Relaxed point defects in PdSe (P42/mbc)

Each is one defect in a periodic cell, named by the atoms that it adds and removes. Nearby atoms may have rearranged, and its site needn't be the most stable one. Unless it was free, the lattice is the bulk crystal's, which may come from another functional.

As in place of one Se atom (AsPd48Se47, charge +1), loosely relaxed in r2SCAN:
96
Lattice="0 11.6877 -7.0566 11.6877 0 -7.0566 -11.6877 0 -7.0566" pbc="T T T"
Pd -1.659 8.578 -17.671
Pd 1.53 11.172 -17.624
Se 3.788 7.105 -16.054
Se -2.114 10.429 -16.101
Pd -1.315 4.532 -15.869
Se 1.134 4.702 -15.873
Se -1.134 6.981 -15.908
Pd 1.305 7.151 -15.857
Pd 7.115 10.35 -15.851
Pd -4.553 10.372 -15.921
Se -6.997 10.555 -15.869
Se 4.642 10.537 -15.795
Se -4.554 7.913 -15.714
Se 1.216 9.594 -15.707
Pd 0.513 1.54 -14.103
Pd 2.73 4.221 -14.102
Pd -6.341 7.357 -14.102
Pd 5.353 7.359 -14.138
Pd -2.683 7.553 -14.133
Pd 3.099 9.514 -14.081
Pd -8.569 10.029 -14.097
Pd -0.549 10.255 -14.111
Pd 1.495 7.311 -12.647
Se -1.294 2.124 -12.535
Se 4.574 3.766 -12.52
Se -4.526 7.914 -12.531
Se 7.163 7.893 -12.536
Se -10.418 9.633 -12.516
As 1.162 9.717 -12.52
Pd -1.25 4.599 -12.399
Se -1.019 7.069 -12.433
Se 4.677 10.492 -12.377
Se 1.179 4.792 -12.326
Pd 7.139 10.344 -12.339
Pd -4.534 10.363 -12.322
Se -6.983 10.558 -12.328
Se 2.056 1.308 -12.156
Se -3.721 4.565 -12.188
Se -7.887 7.132 -12.162
Se 3.881 7.122 -12.173
Se -2.076 10.442 -12.168
Se 9.598 10.428 -12.187
Pd -1.562 0.566 -10.605
Pd -4.157 2.702 -10.599
Pd 7.494 2.689 -10.567
Pd 1.679 3.175 -10.574
Pd -7.336 5.299 -10.585
Pd 4.343 5.296 -10.568
Pd -4.282 6.365 -10.602
Pd 7.368 6.353 -10.585
Pd -1.597 8.593 -10.614
Pd -7.525 8.982 -10.555
Pd 4.159 8.964 -10.558
Pd 1.492 11.116 -10.593
Se -9.634 1.284 -8.992
Se 2.039 1.302 -8.985
Se 7.917 4.549 -8.993
Se -3.756 4.552 -9.01
Se 3.79 7.109 -8.962
Se -2.102 10.409 -9.002
Se -4.739 1.129 -8.833
Se 6.929 1.111 -8.789
Pd -7.184 1.313 -8.821
Pd -1.303 4.535 -8.81
Se 1.142 4.716 -8.779
Se -1.099 6.983 -8.845
Pd 1.342 7.155 -8.751
Pd 4.478 1.305 -8.722
Se -4.526 7.904 -8.672
Se -1.32 2.08 -8.643
Se 10.38 2.081 -8.627
Se -7.121 3.764 -8.637
Se 4.571 3.763 -8.617
Se 1.27 9.621 -8.62
Pd 0.483 1.502 -7.063
Pd -3.169 1.666 -7.054
Pd -5.3 4.301 -7.057
Pd -2.68 7.505 -7.079
Pd -0.551 10.192 -7.052
Pd 8.524 1.677 -7.046
Pd 2.729 4.165 -7.03
Pd 6.39 4.311 -7.04
Se -1.312 2.079 -5.469
Se 4.579 3.739 -5.452
Se -4.736 1.119 -5.28
Se 6.945 1.104 -5.286
Pd -7.177 1.313 -5.288
Pd 4.499 1.267 -5.343
Pd -1.308 4.534 -5.298
Se 1.14 4.72 -5.284
Se -1.107 6.982 -5.308
Pd 1.337 7.167 -5.318
Se 2.045 1.252 -5.14
Se -3.762 4.537 -5.104
Pd -1.552 0.549 -3.514
Pd 1.663 3.121 -3.53

As in place of one Se atom (AsPd48Se47, atomic moments summing to 0.8 μB), relaxed in r2SCAN:
96
Lattice="0 11.6877 -7.0566 11.6877 0 -7.0566 -11.6877 0 -7.0566" pbc="T T T"
Pd -1.668 8.562 -17.661
Pd 1.527 11.157 -17.626
Se 3.79 7.121 -16.059
Se -2.103 10.418 -16.089
Pd -1.312 4.533 -15.87
Se 1.136 4.705 -15.878
Se -1.122 6.98 -15.892
Pd 1.321 7.153 -15.859
Pd -4.546 10.375 -15.926
Pd 7.15 10.366 -15.895
Se -6.992 10.566 -15.874
Se 4.699 10.555 -15.86
Se -4.554 7.917 -15.714
Se 1.244 9.602 -15.685
Pd 0.525 1.541 -14.105
Pd 2.716 4.189 -14.106
Pd -6.349 7.359 -14.111
Pd 5.347 7.36 -14.128
Pd -2.689 7.543 -14.128
Pd 3.107 9.791 -14.092
Pd -8.562 10.025 -14.107
Pd -0.541 10.232 -14.092
Se -1.292 2.098 -12.535
Se 4.567 3.773 -12.521
Pd 1.409 7.253 -12.504
Se -4.536 7.916 -12.532
Se 7.15 7.903 -12.536
Se -10.409 9.619 -12.517
As 1.204 9.674 -12.516
Pd -1.28 4.565 -12.394
Se -1.063 7.028 -12.4
Se 4.686 10.523 -12.363
Se 1.156 4.742 -12.335
Pd -4.522 10.368 -12.323
Pd 7.145 10.353 -12.339
Se -6.972 10.561 -12.346
Se 2.064 1.286 -12.161
Se -3.743 4.563 -12.186
Se -7.896 7.128 -12.173
Se 3.836 7.136 -12.176
Se -2.061 10.424 -12.156
Se 9.603 10.413 -12.182
Pd -1.554 0.546 -10.601
Pd -4.165 2.708 -10.595
Pd 7.51 2.705 -10.58
Pd 1.667 3.142 -10.577
Pd -7.345 5.312 -10.589
Pd 4.336 5.314 -10.579
Pd -4.296 6.368 -10.6
Pd 7.37 6.364 -10.589
Pd -1.621 8.569 -10.597
Pd -7.512 8.983 -10.583
Pd 4.17 8.976 -10.568
Pd 1.48 11.126 -10.602
Se -9.629 1.283 -8.993
Se 2.057 1.283 -8.991
Se -3.764 4.557 -9.006
Se 7.919 4.559 -8.996
Se 3.785 7.121 -8.979
Se -2.073 10.405 -8.998
Se -4.731 1.132 -8.831
Se 6.957 1.122 -8.815
Pd -7.177 1.324 -8.829
Pd 4.511 1.314 -8.801
Pd -1.309 4.526 -8.809
Se 1.137 4.709 -8.801
Se -1.109 6.971 -8.832
Pd 1.333 7.154 -8.776
Se -4.538 7.913 -8.668
Se -1.306 2.069 -8.646
Se 10.392 2.08 -8.629
Se -7.125 3.777 -8.642
Se 4.569 3.77 -8.637
Se 1.275 9.615 -8.632
Pd 0.5 1.504 -7.062
Pd -3.156 1.663 -7.058
Pd 8.534 1.671 -7.052
Pd -5.31 4.315 -7.059
Pd 6.383 4.311 -7.052
Pd -2.69 7.513 -7.073
Pd -0.536 10.175 -7.053
Pd 2.724 4.164 -7.048
Se -1.302 2.069 -5.473
Se 4.571 3.752 -5.461
Se -4.723 1.126 -5.282
Se 6.954 1.115 -5.286
Pd -7.166 1.317 -5.28
Pd 4.508 1.287 -5.31
Pd -1.312 4.525 -5.317
Se 1.136 4.709 -5.296
Se -1.115 6.974 -5.304
Pd 1.33 7.157 -5.314
Se 2.05 1.255 -5.131
Se -3.765 4.551 -5.116
Pd -1.53 0.541 -3.513
Pd 1.662 3.118 -3.532

As in place of one Se atom (AsPd96Se95, charge -1), relaxed in r2SCAN:
192
Lattice="-11.6877 -11.6877 0 11.6877 -11.6877 0 0 -11.6877 14.1131" pbc="T T T"
Pd 0.525 -21.859 0.004
Pd 2.696 -19.206 0.009
Pd -6.366 -16.009 0
Pd 5.321 -15.993 0.003
Pd -2.706 -15.861 0.006
Pd -8.549 -13.35 0.006
Pd 3.139 -13.354 0.018
Pd -0.533 -13.183 0.045
Pd -3.139 -10.035 0.002
Pd 8.548 -10.027 0.006
Pd 2.707 -7.504 0.003
Pd -5.322 -7.365 0.007
Pd 6.367 -7.363 0.007
Pd -2.704 -4.185 0.002
Pd -0.517 -1.525 0.008
Se -1.287 -21.301 1.589
Se 4.549 -19.597 1.59
Se -4.554 -15.457 1.589
Se 7.134 -15.457 1.588
Se -10.396 -13.769 1.594
As 1.296 -13.749 1.559
Se -1.288 -9.625 1.587
Se 4.551 -7.914 1.588
Pd -1.309 -18.839 1.768
Se 1.135 -18.665 1.787
Se -1.119 -16.385 1.762
Pd 1.322 -16.163 1.759
Pd -4.516 -13.002 1.785
Pd 7.16 -13.004 1.781
Se -6.965 -12.814 1.767
Se 4.71 -12.813 1.781
Se -4.713 -10.557 1.769
Se 6.965 -10.559 1.767
Pd -7.161 -10.369 1.77
Pd 4.517 -10.371 1.772
Pd -1.322 -7.168 1.769
Se 1.126 -6.987 1.768
Se -1.127 -4.723 1.769
Pd 1.32 -4.537 1.773
Se 2.07 -22.104 1.947
Se -3.771 -18.815 1.948
Se -7.911 -16.243 1.944
Se 3.773 -16.208 1.948
Se 9.618 -12.979 1.945
Se 2.06 -10.427 1.942
Se -2.054 -12.981 1.972
Se -3.776 -7.133 1.951
Pd 1.531 -23.915 3.538
Pd -1.517 -22.852 3.529
Pd -4.181 -20.669 3.531
Pd 1.651 -20.266 3.53
Pd -7.361 -18.055 3.529
Pd 4.315 -18.047 3.526
Pd -4.318 -17.004 3.535
Pd 7.368 -17.005 3.534
Pd -1.662 -14.832 3.548
Pd 10.031 -14.829 3.532
Pd -7.499 -14.392 3.528
Pd 1.507 -12.257 3.497
Pd -1.515 -11.162 3.546
Pd -4.182 -8.982 3.535
Pd 1.658 -8.574 3.531
Pd 4.189 -14.375 3.551
Se -2.066 -24.666 5.114
Se 2.078 -22.101 5.124
Se -3.771 -18.822 5.117
Se 7.916 -18.82 5.121
Se -7.909 -16.242 5.111
Se 3.775 -16.241 5.118
Se -2.066 -12.979 5.126
Se 2.072 -10.41 5.128
Se -4.715 -22.245 5.294
Pd 4.532 -22.062 5.297
Pd -1.315 -18.858 5.303
Se 1.131 -18.677 5.29
Se -1.123 -16.416 5.303
Se 10.566 -16.405 5.296
Pd -10.364 -16.221 5.292
Pd 1.322 -16.23 5.306
Pd -4.52 -13.006 5.309
Pd 7.166 -13.003 5.305
Se -6.967 -12.82 5.299
Se 4.719 -12.804 5.311
Se -4.709 -10.561 5.298
Pd 4.527 -10.359 5.309
Pd -1.314 -7.161 5.297
Se 1.134 -6.979 5.29
Se 1.29 -25.454 5.479
Se -1.282 -21.313 5.475
Se -7.132 -19.595 5.478
Se 4.556 -19.603 5.471
Se -4.55 -15.464 5.479
Se 7.133 -15.462 5.475
Se 1.286 -13.78 5.463
Se -1.279 -9.613 5.485
Pd 3.14 -25.043 7.06
Pd -0.524 -24.903 7.063
Pd 0.53 -21.862 7.061
Pd -3.135 -21.716 7.056
Pd -8.982 -19.189 7.063
Pd 2.705 -19.203 7.059
Pd -5.317 -19.051 7.06
Pd 6.368 -19.054 7.06
Pd -6.366 -16.015 7.059
Pd 5.321 -16.017 7.059
Pd -2.703 -15.882 7.062
Pd 8.984 -15.876 7.057
Pd 3.134 -13.352 7.056
Pd -0.522 -13.22 7.061
Pd 0.538 -10.151 7.067
Pd -3.134 -10.026 7.064
Se -1.285 -21.307 8.639
Se -7.132 -19.598 8.646
Se 4.554 -19.605 8.644
Se -4.553 -15.463 8.646
Se 7.132 -15.464 8.642
Se 1.29 -13.766 8.644
Se -1.287 -9.62 8.65
Se 1.29 -25.455 8.651
Se -1.127 -28.097 8.822
Pd 1.319 -27.91 8.818
Pd -4.532 -24.697 8.821
Se 4.722 -24.503 8.816
Se -4.716 -22.247 8.818
Se 6.974 -22.246 8.823
Pd -7.162 -22.056 8.819
Pd 4.525 -22.061 8.824
Pd -1.318 -18.854 8.823
Pd 10.367 -18.852 8.826
Se -10.562 -18.666 8.825
Se 1.129 -18.671 8.823
Se -1.125 -16.41 8.826
Pd 1.321 -16.223 8.822
Pd -4.52 -13.006 8.829
Se 4.71 -12.814 8.822
Se -2.078 -24.673 8.995
Se 2.068 -22.103 9.011
Se -3.773 -18.824 9.005
Se 7.912 -18.821 9.005
Se -7.914 -16.244 8.999
Se 3.776 -16.248 9
Se -2.063 -12.98 9.007
Se 2.073 -10.401 9.011
Pd -1.669 -26.518 10.583
Pd 4.196 -26.076 10.577
Pd 1.532 -23.919 10.606
Pd -1.544 -22.855 10.573
Pd -4.185 -20.673 10.588
Pd 7.506 -20.668 10.59
Pd 1.663 -20.25 10.589
Pd -10.031 -20.24 10.593
Pd -7.366 -18.052 10.589
Pd 4.326 -18.06 10.587
Pd -4.317 -17.01 10.591
Pd 7.366 -17.008 10.59
Pd -1.647 -14.832 10.592
Pd 4.179 -14.394 10.584
Pd 1.527 -12.22 10.592
Pd -1.514 -11.163 10.592
Se 3.777 -27.92 12.171
Se -2.093 -24.662 12.153
Se -9.62 -22.089 12.175
Se 2.08 -22.101 12.176
Se -3.775 -18.826 12.176
Se 7.914 -18.819 12.178
Se 3.778 -16.245 12.169
Se -2.046 -12.98 12.173
Pd -4.533 -24.696 12.312
Pd 7.187 -24.689 12.316
Se 4.754 -24.51 12.343
Se -4.719 -22.252 12.346
Se 6.981 -22.251 12.345
Pd -7.164 -22.058 12.348
Pd 4.539 -22.066 12.332
Pd -1.319 -30.53 12.359
Se 1.126 -30.348 12.358
Se -1.125 -28.082 12.359
Pd 1.324 -27.904 12.373
Se -6.981 -24.505 12.354
Pd -1.319 -18.859 12.354
Se 1.128 -18.67 12.351
Se -1.123 -16.412 12.356
Pd 1.323 -16.223 12.355
Se -4.553 -27.15 12.526
Se -1.292 -21.318 12.525
Se 10.4 -21.302 12.536
Se -7.136 -19.599 12.534
Se 4.557 -19.607 12.532
Se -4.55 -15.461 12.525
Se 1.293 -13.765 12.536
Se 1.28 -25.448 12.579
Pd 0.524 -21.866 14.11

One Pd vacancy (Pd47Se48), relaxed in r2SCAN:
95
Lattice="0 11.6877 -7.0566 11.6877 0 -7.0566 0 -11.6877 -7.0566" pbc="T T T"
Pd 10.037 -3.139 -17.63
Pd 10.163 0.519 -17.635
Se 7.919 4.551 -16.071
Se 9.618 -1.29 -16.046
Pd 10.388 -7.162 -15.916
Se 10.578 -4.725 -15.871
Pd 7.158 -1.316 -15.868
Se 4.712 -1.127 -15.886
Se 6.968 1.135 -15.867
Pd 10.38 4.528 -15.932
Se 10.568 6.972 -15.886
Pd 4.518 1.343 -15.82
Se 7.13 -3.776 -15.691
Se 10.404 2.076 -15.702
Pd 5.313 -4.327 -14.112
Pd 8.984 -4.205 -14.112
Pd 3.147 -1.676 -14.112
Pd 11.168 -1.514 -14.112
Pd 8.553 1.678 -14.112
Pd 6.407 4.304 -14.112
Pd 8.994 7.498 -14.112
Pd 11.164 10.162 -14.112
Se 4.527 3.786 -12.625
Se 10.388 -9.623 -12.515
Se 7.13 -3.776 -12.532
Se 1.293 -2.07 -12.528
Se 10.404 2.076 -12.522
Se 7.145 7.911 -12.524
Se 10.578 -4.725 -12.353
Pd 7.158 -1.316 -12.356
Se 6.968 1.135 -12.358
Pd 4.518 1.343 -12.404
Pd 10.387 -7.162 -12.308
Se 4.712 -1.128 -12.338
Pd 10.38 4.528 -12.291
Se 10.568 6.972 -12.338
Se 7.908 -7.135 -12.171
Se 9.617 -1.29 -12.178
Se 2.067 1.292 -12.211
Se 7.919 4.551 -12.153
Se 9.617 10.394 -12.164
Se 3.782 -4.577 -12.147
Pd 1.668 3.18 -10.685
Pd 7.488 -8.983 -10.588
Pd 7.353 -5.325 -10.589
Pd 10.036 -3.139 -10.594
Pd 4.18 -2.717 -10.572
Pd 1.522 -0.505 -10.598
Pd 10.163 0.519 -10.59
Pd 7.488 2.704 -10.579
Pd 4.324 5.288 -10.64
Pd 7.353 6.363 -10.578
Pd 4.18 8.971 -10.595
Pd 4.325 -6.4 -10.528
Se 2.068 -10.396 -8.956
Se 3.778 -4.564 -8.968
Se 9.616 -1.294 -9.004
Se 2.057 1.334 -9.037
Se 7.908 4.553 -8.996
Se 3.782 7.111 -9.02
Se 1.142 4.723 -8.871
Pd 7.159 -1.32 -8.821
Se 4.709 -1.123 -8.822
Se 6.958 1.125 -8.816
Pd 4.51 1.327 -8.828
Pd 1.327 7.164 -8.835
Pd 1.334 -4.548 -8.744
Se 10.388 2.065 -8.652
Se 1.127 -6.997 -8.637
Se 7.145 -3.777 -8.643
Se 1.289 -2.058 -8.65
Se 4.542 3.775 -8.649
Se 1.293 9.618 -8.639
Se 4.529 -7.901 -8.543
Pd 0.492 -10.201 -7.055
Pd 5.339 -4.329 -7.055
Pd 3.131 -1.64 -7.055
Pd 0.534 1.558 -7.056
Pd 8.538 1.664 -7.056
Pd 2.692 4.186 -7.055
Pd 6.353 4.322 -7.056
Se 1.127 -6.996 -5.474
Se 1.289 -2.058 -5.461
Se 4.542 3.775 -5.462
Pd 1.333 -4.548 -5.367
Pd 7.159 -1.32 -5.29
Se 4.709 -1.123 -5.289
Se 6.958 1.126 -5.295
Pd 4.51 1.327 -5.283
Pd 1.327 7.164 -5.276
Se 1.142 4.723 -5.24
Se 3.778 -4.564 -5.142
Se 2.057 1.335 -5.073
Pd 1.522 -0.505 -3.512
Pd 1.668 3.18 -3.426

One interstitial H atom (HPd96Se96, charge +1), relaxed in r2SCAN:
193
Lattice="-11.6877 -11.6877 0 11.6877 -11.6877 0 0 -11.6877 14.1131" pbc="T T T"
Pd 0.522 -21.853 -0.001
Pd 2.703 -19.194 0
Pd -6.363 -16.012 -0.001
Pd 5.322 -16.012 -0.001
Pd -2.691 -15.86 0.001
Pd -0.525 -13.288 -0.001
H 0 -11.686 -0.001
Pd 0.526 -10.085 -0.001
Pd -3.158 -10.016 0.004
Pd 8.546 -10.023 0.002
Pd -5.322 -7.363 0.001
Pd 6.363 -7.363 0.001
Pd -2.703 -4.18 0
Pd -0.522 -1.521 0.001
Se -1.292 -21.301 1.583
Se 4.551 -19.603 1.584
Se -4.553 -15.457 1.583
Se 7.135 -15.458 1.585
Se -10.396 -13.76 1.583
Se 1.323 -13.779 1.6
Se -1.322 -9.594 1.604
Se 4.55 -7.916 1.581
Pd -1.327 -18.848 1.757
Se 1.121 -18.668 1.759
Se -1.124 -16.401 1.773
Pd 1.324 -16.227 1.768
Pd -4.532 -13.002 1.761
Pd 7.168 -13.003 1.764
Se -6.975 -12.814 1.765
Se 4.725 -12.815 1.763
Se -4.727 -10.556 1.767
Se 6.974 -10.557 1.766
Pd -7.172 -10.37 1.764
Pd 4.529 -10.371 1.759
Pd -1.327 -7.146 1.773
Se 1.122 -6.974 1.768
Se -1.125 -4.705 1.764
Pd 1.322 -4.526 1.755
Se 2.063 -22.089 1.945
Se -3.782 -18.819 1.946
Se 3.78 -16.252 1.942
Se -7.91 -16.243 1.938
Se 9.622 -12.974 1.944
Se -3.783 -7.121 1.95
Se -2.081 -12.978 1.962
Se 2.079 -10.397 1.963
Pd 1.522 -23.904 3.53
Pd -1.521 -22.845 3.527
Pd -4.187 -20.667 3.531
Pd 1.658 -20.237 3.526
Pd -7.37 -18.06 3.522
Pd 4.324 -18.062 3.528
Pd -4.32 -17.002 3.53
Pd 7.362 -16.999 3.535
Pd -1.655 -14.824 3.538
Pd 10.03 -14.822 3.53
Pd -7.501 -14.394 3.525
Pd 4.183 -14.395 3.522
Pd 1.52 -12.214 3.535
Pd -1.52 -11.159 3.535
Pd -4.183 -8.978 3.529
Pd 1.656 -8.549 3.534
Se -2.065 -24.659 5.111
Se 2.069 -22.086 5.111
Se -3.774 -18.817 5.114
Se 7.912 -18.816 5.116
Se -7.911 -16.244 5.106
Se 3.779 -16.244 5.108
Se -2.066 -12.973 5.119
Se 2.069 -10.399 5.12
Se -4.718 -22.245 5.292
Pd 4.525 -22.06 5.291
Pd -1.317 -18.844 5.291
Se 1.13 -18.658 5.29
Se -1.121 -16.399 5.3
Se 10.562 -16.401 5.294
Pd -10.366 -16.215 5.288
Pd 1.324 -16.212 5.288
Pd -4.522 -13.001 5.291
Pd 7.166 -13.001 5.29
Se -6.968 -12.818 5.29
Se 4.719 -12.818 5.291
Se -4.717 -10.557 5.292
Pd 4.525 -10.372 5.291
Pd -1.32 -7.159 5.289
Se 1.125 -6.972 5.295
Se 1.292 -25.447 5.471
Se -1.292 -21.3 5.471
Se -7.133 -19.603 5.471
Se 4.556 -19.604 5.476
Se -4.553 -15.459 5.472
Se 7.134 -15.457 5.477
Se 1.292 -13.755 5.478
Se -1.291 -9.616 5.478
Pd 3.144 -25.037 7.053
Pd -0.521 -24.89 7.054
Pd 0.522 -21.858 7.05
Pd -3.143 -21.711 7.057
Pd -8.984 -19.195 7.056
Pd 2.704 -19.194 7.056
Pd -5.319 -19.053 7.056
Pd 6.369 -19.052 7.06
Pd -6.369 -16.01 7.053
Pd 5.319 -16.01 7.057
Pd -2.704 -15.866 7.057
Pd 8.984 -15.866 7.057
Pd 3.143 -13.349 7.056
Pd -0.522 -13.203 7.062
Pd 0.522 -10.171 7.059
Pd -3.142 -10.024 7.059
Se 1.293 -25.445 8.634
Se -1.291 -21.306 8.635
Se -7.134 -19.604 8.637
Se 4.553 -19.602 8.641
Se -4.556 -15.457 8.637
Se 7.133 -15.459 8.642
Se 1.292 -13.76 8.642
Se -1.291 -9.614 8.642
Se -1.124 -28.089 8.818
Pd 1.321 -27.901 8.823
Pd -4.524 -24.689 8.822
Se 4.718 -24.504 8.821
Se -4.719 -22.244 8.822
Se 6.969 -22.244 8.822
Pd -7.166 -22.06 8.823
Pd 4.522 -22.06 8.822
Pd -1.325 -18.849 8.826
Pd 10.366 -18.846 8.826
Se -10.561 -18.66 8.819
Se 1.121 -18.661 8.813
Se -1.13 -16.403 8.824
Pd 1.317 -16.216 8.821
Pd -4.525 -13.002 8.822
Se 4.718 -12.816 8.822
Se -2.068 -24.662 8.993
Se 2.066 -22.088 8.993
Se -3.779 -18.818 9.005
Se 7.911 -18.818 9.007
Se -7.912 -16.245 8.997
Se 3.773 -16.244 8.999
Se -2.069 -12.974 9.002
Se 2.066 -10.402 9.002
Pd -1.655 -26.511 10.579
Pd 4.183 -26.084 10.584
Pd 1.521 -23.902 10.578
Pd -1.518 -22.847 10.576
Pd -4.183 -20.667 10.59
Pd 7.501 -20.668 10.588
Pd -10.03 -20.239 10.583
Pd 1.655 -20.237 10.575
Pd -7.363 -18.062 10.578
Pd 4.317 -18.06 10.583
Pd -4.325 -16.999 10.585
Pd 7.369 -17.003 10.591
Pd -1.659 -14.823 10.587
Pd 4.187 -14.395 10.583
Pd 1.521 -12.216 10.587
Pd -1.521 -11.157 10.583
Se -2.078 -24.663 12.15
Se 3.783 -27.941 12.164
Se -9.622 -22.088 12.169
Se 2.081 -22.083 12.151
Se -3.781 -18.81 12.171
Se 7.91 -18.819 12.175
Se 3.78 -16.243 12.168
Se -2.062 -12.972 12.168
Se 1.125 -30.356 12.349
Se -1.122 -28.087 12.345
Pd 1.327 -27.916 12.34
Pd 7.172 -24.692 12.349
Se -6.973 -24.504 12.347
Se 4.728 -24.506 12.347
Se 6.975 -22.248 12.348
Pd -7.168 -22.059 12.35
Pd -1.324 -18.835 12.344
Se 1.124 -18.661 12.34
Pd -1.323 -30.535 12.358
Pd -4.529 -24.69 12.354
Se -4.725 -22.246 12.351
Pd 4.532 -22.06 12.352
Se -1.122 -16.393 12.354
Pd 1.326 -16.214 12.355
Se -4.551 -27.146 12.531
Se 1.323 -25.467 12.508
Se -1.323 -21.282 12.512
Se 10.396 -21.301 12.53
Se -7.135 -19.604 12.529
Se 4.553 -19.605 12.529
Se -4.551 -15.459 12.53
Se 1.292 -13.76 12.53
Pd -8.546 -25.04 14.111
Pd 3.158 -25.046 14.109
Pd 2.69 -19.203 14.111

One interstitial Ag atom (AgPd48Se48, charge +1), relaxed in r2SCAN:
97
Lattice="0 11.6877 -7.0566 11.6877 0 -7.0566 -11.6877 0 -7.0566" pbc="T T T"
Pd -1.641 8.549 -17.645
Pd 1.477 11.115 -17.572
Se -2.056 10.395 -16.064
Se 3.776 7.096 -16.039
Pd -4.507 10.372 -15.951
Se -6.955 10.56 -15.97
Se 1.143 4.686 -15.869
Se -1.116 6.964 -15.871
Pd 7.162 10.367 -15.914
Se 4.715 10.539 -15.887
Pd -1.313 4.524 -15.836
Pd 1.325 7.124 -15.816
Se -4.542 7.923 -15.712
Se 1.285 9.572 -15.672
Pd 0.427 1.486 -14.118
Pd 2.755 4.109 -14.116
Pd -6.354 7.393 -14.118
Pd 5.329 7.354 -14.119
Pd -2.695 7.513 -14.115
Pd 3.14 10.007 -14.119
Pd -8.513 10.079 -14.12
Pd -0.53 10.14 -14.115
Se 1.288 9.567 -12.559
Se -1.344 2.069 -12.531
Se 4.597 3.742 -12.46
Se -4.542 7.917 -12.525
Se 7.129 7.91 -12.527
Se -10.378 9.638 -12.536
Pd -1.316 4.522 -12.388
Se 1.139 4.684 -12.37
Se -1.118 6.964 -12.356
Pd 1.324 7.119 -12.419
Se 4.717 10.538 -12.357
Pd -4.504 10.365 -12.278
Pd 7.164 10.361 -12.317
Se -6.952 10.555 -12.273
Se -3.768 4.575 -12.184
Se -7.913 7.126 -12.197
Se 3.777 7.09 -12.197
Se -2.054 10.392 -12.165
Se 9.627 10.399 -12.169
Se 1.936 1.282 -11.981
Pd 4.581 1.312 -11.896
Pd 1.475 11.115 -10.661
Pd -1.541 0.531 -10.582
Pd -4.14 2.72 -10.601
Pd 7.549 2.72 -10.568
Pd -7.367 5.319 -10.6
Pd 4.324 5.317 -10.575
Pd -4.319 6.374 -10.588
Pd 7.368 6.374 -10.587
Pd -1.641 8.549 -10.584
Pd -7.525 8.941 -10.575
Pd 4.164 8.943 -10.607
Pd 1.626 3.181 -10.523
Pd -7.111 1.321 -9.279
Se 2.037 1.283 -8.955
Se -3.765 4.566 -8.996
Se 7.921 4.578 -8.987
Se 3.778 7.129 -8.982
Se -2.062 10.401 -9.003
Se -4.692 1.12 -8.877
Pd 4.512 1.303 -8.858
Se 6.955 1.12 -8.836
Pd -1.318 4.544 -8.769
Se 1.123 4.756 -8.779
Se -1.118 6.988 -8.801
Se -7.09 3.75 -8.712
Pd 1.328 7.187 -8.748
Se -4.558 7.916 -8.655
Se -1.323 2.081 -8.638
Se 10.342 2.072 -8.648
Se 4.566 3.763 -8.644
Se 1.307 9.642 -8.638
Ag -8.433 1.218 -7.06
Pd 0.479 1.514 -7.061
Pd -3.18 1.677 -7.057
Pd 8.499 1.663 -7.057
Pd 2.721 4.166 -7.06
Pd -5.304 4.273 -7.057
Pd 6.377 4.304 -7.057
Pd -2.714 7.522 -7.059
Pd -0.508 10.192 -7.058
Se -1.32 2.077 -5.483
Se 4.565 3.759 -5.469
Pd 1.323 7.184 -5.37
Se 6.958 1.118 -5.273
Pd 4.515 1.298 -5.259
Pd -1.322 4.54 -5.341
Se 1.119 4.755 -5.346
Se -1.123 6.986 -5.311
Se -4.687 1.116 -5.231
Se 2.039 1.28 -5.168
Se -3.767 4.563 -5.119
Pd 1.624 3.181 -3.6
Pd -1.541 0.53 -3.536
Se 1.934 1.285 -2.141
